Relaxed structures: Cmcm LaRh(010) on P212121 BeO2H2(001)

5 cells of LaRh(010) on 4 of BeO2H2(001), with [201] along [100]; the film is strained by +1.2% and −1.6% in the plane and +0.5% along its normal. The learned potential PET-MAD placed the film on the substrate, for up to three pairs of terminations. DFT then relaxed up to 6 Å on each side of the interface, with the rest of the substrate held and the rest of the film rigid, and the same atoms of each slab alone.

The interface (40 Be, 80 H, 20 La, 80 O and 20 Rh atoms), relaxed in r2SCAN+rVV10:
240
Lattice="8.8638 0 0 0 9.1287 0 0 0 40.96" pbc="T T F"
H 3.654 2.675 6.551
H 8.085 2.675 6.551
H 3.654 7.24 6.551
H 8.085 7.24 6.551
O 3.87 1.785 6.838
O 8.302 1.785 6.838
O 3.87 6.35 6.838
O 8.302 6.35 6.838
Be 2.769 1.133 7.636
Be 7.201 1.133 7.636
Be 2.769 5.698 7.636
Be 7.201 5.698 7.636
H 0.731 1.938 7.675
H 5.163 1.938 7.675
H 0.731 6.503 7.675
H 5.163 6.503 7.675
O 2.971 4.243 8.109
O 7.403 4.243 8.109
O 2.971 8.808 8.109
O 7.403 8.808 8.109
O 1.567 1.91 8.245
O 5.999 1.91 8.245
O 1.567 6.474 8.245
O 5.999 6.474 8.245
H 3.905 4.068 8.318
H 8.337 4.068 8.318
H 3.905 8.632 8.318
H 8.337 8.632 8.318
Be 2.069 3.239 9.023
Be 6.501 3.239 9.023
Be 2.069 7.803 9.023
Be 6.501 7.803 9.023
H 0.985 0.481 9.413
H 5.417 0.481 9.413
H 0.985 5.046 9.413
H 5.417 5.046 9.413
O 0.824 4.101 9.577
O 5.256 4.101 9.577
O 0.824 8.665 9.577
O 5.256 8.665 9.577
O 3.033 2.744 10.248
O 7.465 2.744 10.248
O 3.033 7.308 10.248
O 7.465 7.308 10.248
H 3.232 1.801 10.396
H 7.664 1.801 10.396
H 3.232 6.365 10.396
H 7.664 6.365 10.396
Be 4.272 3.645 10.795
Be 8.704 3.645 10.795
Be 4.272 8.21 10.795
Be 8.704 8.21 10.795
H 1.632 2.614 11.402
H 6.064 2.614 11.402
H 1.632 7.178 11.402
H 6.064 7.178 11.402
O 3.692 0.413 11.509
O 8.124 0.413 11.509
O 3.692 4.977 11.509
O 8.124 4.977 11.509
O 0.74 2.695 11.8
O 5.171 2.695 11.8
O 0.74 7.259 11.8
O 5.171 7.259 11.8
H 2.8 0.332 11.908
H 7.232 0.332 11.908
H 2.8 4.896 11.908
H 7.232 4.896 11.908
Be 0.158 1.366 12.513
Be 4.59 1.366 12.513
Be 0.158 5.93 12.513
Be 4.59 5.93 12.513
H 1.192 4.073 12.905
H 5.624 4.073 12.905
H 1.192 8.637 12.905
H 5.624 8.637 12.905
O 1.395 0.455 13.056
O 5.827 0.455 13.056
O 1.395 5.019 13.056
O 5.827 5.019 13.056
O 3.611 1.827 13.732
O 8.043 1.827 13.732
O 3.611 6.392 13.732
O 8.043 6.392 13.732
H 3.408 2.773 13.883
H 7.84 2.773 13.883
H 3.408 7.338 13.883
H 7.84 7.338 13.883
Be 2.374 0.917 14.275
Be 6.806 0.917 14.275
Be 2.374 5.481 14.275
Be 6.806 5.481 14.275
H 0.584 1.95 14.88
H 5.016 1.95 14.88
H 0.584 6.515 14.88
H 5.016 6.515 14.88
O 2.955 4.152 14.988
O 7.387 4.152 14.988
O 2.955 8.716 14.988
O 7.387 8.716 14.988
O 1.476 1.87 15.279
O 5.908 1.87 15.279
O 1.476 6.434 15.279
O 5.908 6.434 15.279
H 3.848 4.232 15.386
H 8.28 4.232 15.386
H 3.848 8.797 15.386
H 8.28 8.797 15.386
Be 2.058 3.199 15.991
Be 6.489 3.199 15.991
Be 2.058 7.763 15.991
Be 6.489 7.763 15.991
H 1.024 0.491 16.384
H 5.456 0.491 16.384
H 1.024 5.056 16.384
H 5.456 5.056 16.384
O 0.821 4.11 16.535
O 5.253 4.11 16.535
O 0.821 8.674 16.535
O 5.253 8.674 16.535
O 3.037 2.737 17.21
O 7.468 2.737 17.21
O 3.037 7.301 17.21
O 7.468 7.301 17.21
H 3.24 1.791 17.362
H 7.672 1.791 17.362
H 3.24 6.355 17.362
H 7.672 6.355 17.362
Be 4.274 3.648 17.754
Be 8.706 3.648 17.754
Be 4.274 8.212 17.754
Be 8.706 8.212 17.754
H 1.632 2.614 18.359
H 6.064 2.614 18.359
H 1.632 7.178 18.359
H 6.064 7.178 18.359
O 3.692 0.413 18.466
O 8.124 0.413 18.466
O 3.692 4.977 18.466
O 8.124 4.977 18.466
O 0.74 2.695 18.758
O 5.171 2.695 18.758
O 0.74 7.259 18.758
O 5.171 7.259 18.758
H 2.8 0.332 18.865
H 7.232 0.332 18.865
H 2.8 4.896 18.865
H 7.232 4.896 18.865
Be 0.153 1.371 19.448
Be 4.591 1.376 19.469
Be 0.133 5.938 19.496
Be 4.614 5.911 19.483
H 1.188 4.087 19.805
H 1.18 8.626 19.754
O 1.375 0.438 19.943
H 5.627 4.086 20.02
O 1.38 5.029 19.973
H 5.663 8.696 19.978
O 5.837 0.517 20.103
O 5.844 5.027 20.122
O 3.583 1.845 20.637
O 8.039 1.905 20.67
O 3.615 6.336 20.688
O 8.006 6.358 20.712
H 3.354 2.782 20.803
H 7.905 2.854 20.788
H 3.428 7.288 20.805
H 7.984 7.291 20.968
Be 2.374 0.914 21.126
Be 2.357 5.447 21.191
Be 6.801 1.092 21.309
Be 6.762 5.562 21.398
H 0.522 1.701 21.845
H 5.021 2.18 21.796
O 2.944 8.674 21.781
O 2.795 4.07 21.884
H 4.933 6.588 21.867
O 1.456 1.82 22.106
O 7.381 8.897 22.107
O 1.571 6.435 22.214
O 5.85 6.696 22.199
O 5.883 2.109 22.251
H 3.747 8.818 22.38
H 3.647 4.184 22.461
O 7.155 4.41 22.477
H 0.702 6.102 22.463
Be 1.826 7.901 22.518
Be 1.686 3.261 22.602
Be 6.161 8.115 22.724
H 8.175 8.937 22.684
H 8.076 4.263 22.793
H 5.284 0.804 23.037
Be 6.092 3.428 23.292
O 5.021 9.002 23.251
O 4.716 4.288 23.364
H 4.93 5.235 23.363
O 0.924 8.618 23.501
H 1.299 0.381 23.625
O 0.639 3.776 23.557
H 0.795 4.479 24.283
La 8.805 2.258 25.645
La 5.058 0.288 25.738
La 3.557 4.116 25.7
La 6.957 5.798 25.766
La 1.471 7.681 25.84
Rh 6.3 3.054 26.066
Rh 2.461 1.373 26.428
Rh 7.568 8.495 26.438
Rh 0.778 5.071 26.504
Rh 4.176 6.657 26.467
Rh 6.905 1.346 28.276
Rh 5.27 4.827 28.283
Rh 1.613 3.168 28.36
Rh 8.662 6.838 28.447
Rh 3.35 8.583 28.372
La 4.301 2.203 28.922
La 7.84 4.02 28.945
La 0.7 0.432 28.961
La 2.513 5.853 28.98
La 6.032 7.682 28.953
La 6.936 1.305 31.512
La 1.617 3.131 31.512
La 5.163 4.957 31.512
La 8.708 6.783 31.512
La 3.39 8.608 31.512
Rh 0.733 0.393 32.044
Rh 4.279 2.219 32.044
Rh 7.824 4.044 32.044
Rh 2.506 5.87 32.044
Rh 6.052 7.696 32.044
Rh 5.164 0.394 34.06
Rh 8.71 2.22 34.06
Rh 3.391 4.045 34.06
Rh 6.937 5.871 34.06
Rh 1.619 7.697 34.06
La 2.506 1.304 34.638
La 6.052 3.13 34.638
La 0.734 4.955 34.638
La 4.279 6.781 34.638
La 7.825 8.607 34.638

The strained slab of Cmcm LaRh(010) alone (20 La and 20 Rh atoms), relaxed in r2SCAN+rVV10:
40
Lattice="8.8638 0 0 0 9.1287 0 0 0 22.4" pbc="T T F"
La 5.209 0.435 6.696
La 8.755 2.26 6.696
La 3.436 4.086 6.696
La 6.982 5.912 6.696
La 1.664 7.738 6.696
Rh 2.553 1.347 7.34
Rh 6.098 3.173 7.34
Rh 0.78 4.999 7.34
Rh 4.326 6.825 7.34
Rh 7.871 8.65 7.34
Rh 6.986 1.348 9.295
Rh 1.667 3.174 9.295
Rh 5.213 4.999 9.295
Rh 8.758 6.825 9.295
Rh 3.44 8.651 9.295
La 0.781 0.435 9.9
La 4.326 2.261 9.9
La 7.872 4.087 9.9
La 2.554 5.912 9.9
La 6.099 7.738 9.9
La 6.985 1.348 12.443
La 1.667 3.174 12.443
La 5.213 5 12.443
La 8.758 6.825 12.443
La 3.44 8.651 12.443
Rh 0.783 0.436 12.976
Rh 4.329 2.261 12.976
Rh 7.874 4.087 12.976
Rh 2.556 5.913 12.976
Rh 6.101 7.739 12.976
Rh 5.214 0.437 14.992
Rh 8.759 2.263 14.992
Rh 3.441 4.088 14.992
Rh 6.987 5.914 14.992
Rh 1.668 7.74 14.992
La 2.556 1.347 15.569
La 6.102 3.172 15.569
La 0.783 4.998 15.569
La 4.329 6.824 15.569
La 7.874 8.65 15.569

The interface (40 Be, 80 H, 20 La, 80 O and 20 Rh atoms), relaxed in r2SCAN+rVV10:
240
Lattice="8.8638 0 0 0 9.1287 0 0 0 43.2" pbc="T T F"
H 0.676 1.941 7.359
H 5.108 1.941 7.359
H 0.676 6.505 7.359
H 5.108 6.505 7.359
O 1.456 1.761 7.885
O 5.888 1.761 7.885
O 1.456 6.325 7.885
O 5.888 6.325 7.885
H 1.105 0.419 8.673
H 5.537 0.419 8.673
H 1.105 4.983 8.673
H 5.537 4.983 8.673
Be 1.891 2.905 8.762
Be 6.323 2.905 8.762
Be 1.891 7.47 8.762
Be 6.323 7.47 8.762
O 0.988 4.099 9.121
O 5.42 4.099 9.121
O 0.988 8.663 9.121
O 5.42 8.663 9.121
O 3.141 2.715 9.671
O 7.573 2.715 9.671
O 3.141 7.279 9.671
O 7.573 7.279 9.671
H 3.413 1.787 9.796
H 7.845 1.787 9.796
H 3.413 6.351 9.796
H 7.845 6.351 9.796
Be 4.344 3.678 10.232
Be 8.776 3.678 10.232
Be 4.344 8.243 10.232
Be 8.776 8.243 10.232
O 3.733 0.407 10.971
O 8.165 0.407 10.971
H 1.667 2.579 11.008
H 6.099 2.579 11.008
O 3.733 4.972 10.971
O 8.165 4.972 10.971
H 1.667 7.143 11.008
H 6.099 7.143 11.008
H 2.821 0.318 11.3
H 7.253 0.318 11.3
O 0.749 2.691 11.298
O 5.181 2.691 11.298
H 2.821 4.883 11.3
H 7.253 4.883 11.3
O 0.749 7.255 11.298
O 5.181 7.255 11.298
Be 0.156 1.354 12.002
Be 4.588 1.354 12.002
Be 0.156 5.918 12.002
Be 4.588 5.918 12.002
H 1.192 4.073 12.393
H 5.624 4.073 12.393
H 1.192 8.637 12.393
H 5.624 8.637 12.393
O 1.395 0.455 12.544
O 5.827 0.455 12.544
O 1.395 5.019 12.544
O 5.827 5.019 12.544
O 3.611 1.827 13.22
O 8.043 1.827 13.22
O 3.611 6.392 13.22
O 8.043 6.392 13.22
H 3.408 2.773 13.371
H 7.84 2.773 13.371
H 3.408 7.338 13.371
H 7.84 7.338 13.371
Be 2.374 0.917 13.764
Be 6.806 0.917 13.764
Be 2.374 5.481 13.764
Be 6.806 5.481 13.764
H 0.584 1.95 14.369
H 5.016 1.95 14.369
H 0.584 6.515 14.369
H 5.016 6.515 14.369
O 2.955 4.152 14.476
O 7.387 4.152 14.476
O 2.955 8.716 14.476
O 7.387 8.716 14.476
O 1.476 1.87 14.767
O 5.908 1.87 14.767
O 1.476 6.434 14.767
O 5.908 6.434 14.767
H 3.848 4.232 14.874
H 8.28 4.232 14.874
H 3.848 8.797 14.874
H 8.28 8.797 14.874
Be 2.058 3.199 15.479
Be 6.489 3.199 15.479
Be 2.058 7.763 15.479
Be 6.489 7.763 15.479
H 1.024 0.491 15.872
H 5.456 0.491 15.872
H 1.024 5.056 15.872
H 5.456 5.056 15.872
O 0.821 4.11 16.023
O 5.253 4.11 16.023
O 0.821 8.674 16.023
O 5.253 8.674 16.023
O 3.037 2.737 16.699
O 7.468 2.737 16.699
O 3.037 7.301 16.699
O 7.468 7.301 16.699
H 3.24 1.791 16.85
H 7.672 1.791 16.85
H 3.24 6.355 16.85
H 7.672 6.355 16.85
Be 4.274 3.648 17.242
Be 8.706 3.648 17.242
Be 4.274 8.212 17.242
Be 8.706 8.212 17.242
H 1.632 2.614 17.847
H 6.064 2.614 17.847
H 1.632 7.178 17.847
H 6.064 7.178 17.847
O 3.692 0.413 17.955
O 8.124 0.413 17.955
O 3.692 4.977 17.955
O 8.124 4.977 17.955
O 0.74 2.695 18.246
O 5.171 2.695 18.246
O 0.74 7.259 18.246
O 5.171 7.259 18.246
H 2.8 0.332 18.353
H 7.232 0.332 18.353
H 2.8 4.896 18.353
H 7.232 4.896 18.353
Be 0.158 1.366 18.958
Be 4.59 1.366 18.958
Be 0.158 5.93 18.958
Be 4.59 5.93 18.958
H 1.192 4.073 19.351
H 5.624 4.073 19.351
H 1.192 8.637 19.351
H 5.624 8.637 19.351
O 1.395 0.455 19.502
O 5.827 0.455 19.502
O 1.395 5.019 19.502
O 5.827 5.019 19.502
O 3.611 1.827 20.177
O 8.043 1.827 20.177
O 3.611 6.392 20.177
O 8.043 6.392 20.177
H 3.434 2.769 20.347
H 3.412 7.337 20.296
H 7.813 7.331 20.295
H 7.866 2.77 20.354
Be 2.38 0.935 20.687
Be 6.804 0.947 20.723
Be 2.373 5.468 20.72
Be 6.806 5.477 20.769
H 0.575 1.94 21.349
H 0.55 6.474 21.296
O 2.986 8.712 21.323
O 7.407 8.736 21.372
O 2.934 4.142 21.489
H 5.057 6.521 21.532
H 5.106 2.028 21.557
O 7.402 4.165 21.562
H 3.912 8.817 21.592
H 8.336 8.807 21.639
O 1.478 1.868 21.714
O 1.439 6.377 21.69
O 6.027 1.908 21.846
H 3.829 4.289 21.832
O 5.989 6.454 21.803
H 8.286 4.318 21.933
Be 2.136 7.662 22.307
Be 2.079 3.119 22.518
Be 6.563 7.822 22.463
H 1.286 0.462 22.721
Be 6.593 3.218 22.675
H 5.544 0.555 22.878
H 1.109 4.994 22.931
O 0.994 8.666 22.866
O 5.286 8.741 22.927
O 0.918 4.08 23.222
O 5.309 4.083 23.222
H 5.531 5.029 23.152
O 3.308 7.099 23.253
O 3.219 2.519 23.526
O 7.591 7.61 23.672
H 3.185 6.287 23.807
Be 4.079 8.307 23.777
H 7.728 6.643 23.948
Be 8.716 8.623 23.898
H 3.188 1.678 24.013
O 7.545 2.883 23.986
H 7.918 1.984 24.131
Be 4.059 3.708 24.095
Be 8.661 4.008 24.431
O 3.209 4.892 24.611
O 7.881 5.372 24.62
H 2.278 4.592 24.669
O 3.517 0.028 24.897
O 8.709 0.634 24.887
H 7.004 5.337 25.063
H 2.845 8.598 25.4
H 8.034 0.522 25.656
La 1.438 1.391 26.83
La 6.753 3.11 26.896
La 8.5 6.711 26.896
La 4.955 8.777 27.044
La 3.271 5.114 27.066
Rh 0.566 3.931 27.324
Rh 4.201 2.421 27.638
Rh 5.965 5.904 27.655
Rh 2.203 7.777 27.663
Rh 7.449 0.446 27.772
Rh 3.248 0.464 29.535
Rh 8.601 2.265 29.514
Rh 1.377 5.831 29.517
Rh 5.032 4.116 29.651
Rh 6.753 7.701 29.652
La 2.321 3.153 30.141
La 0.56 8.648 30.137
La 5.88 1.377 30.221
La 7.685 4.975 30.153
La 4.125 6.828 30.215
La 3.233 0.43 32.735
La 8.551 2.256 32.735
La 5.006 4.082 32.735
La 1.46 5.908 32.735
La 6.778 7.733 32.735
Rh 5.894 1.343 33.268
Rh 2.349 3.169 33.268
Rh 7.667 4.994 33.268
Rh 4.122 6.82 33.268
Rh 0.576 8.646 33.268
Rh 1.461 1.342 35.284
Rh 6.78 3.167 35.284
Rh 3.234 4.993 35.284
Rh 8.552 6.819 35.284
Rh 5.007 8.645 35.284
La 7.668 0.432 35.861
La 4.122 2.258 35.861
La 0.577 4.083 35.861
La 5.895 5.909 35.861
La 2.349 7.735 35.861
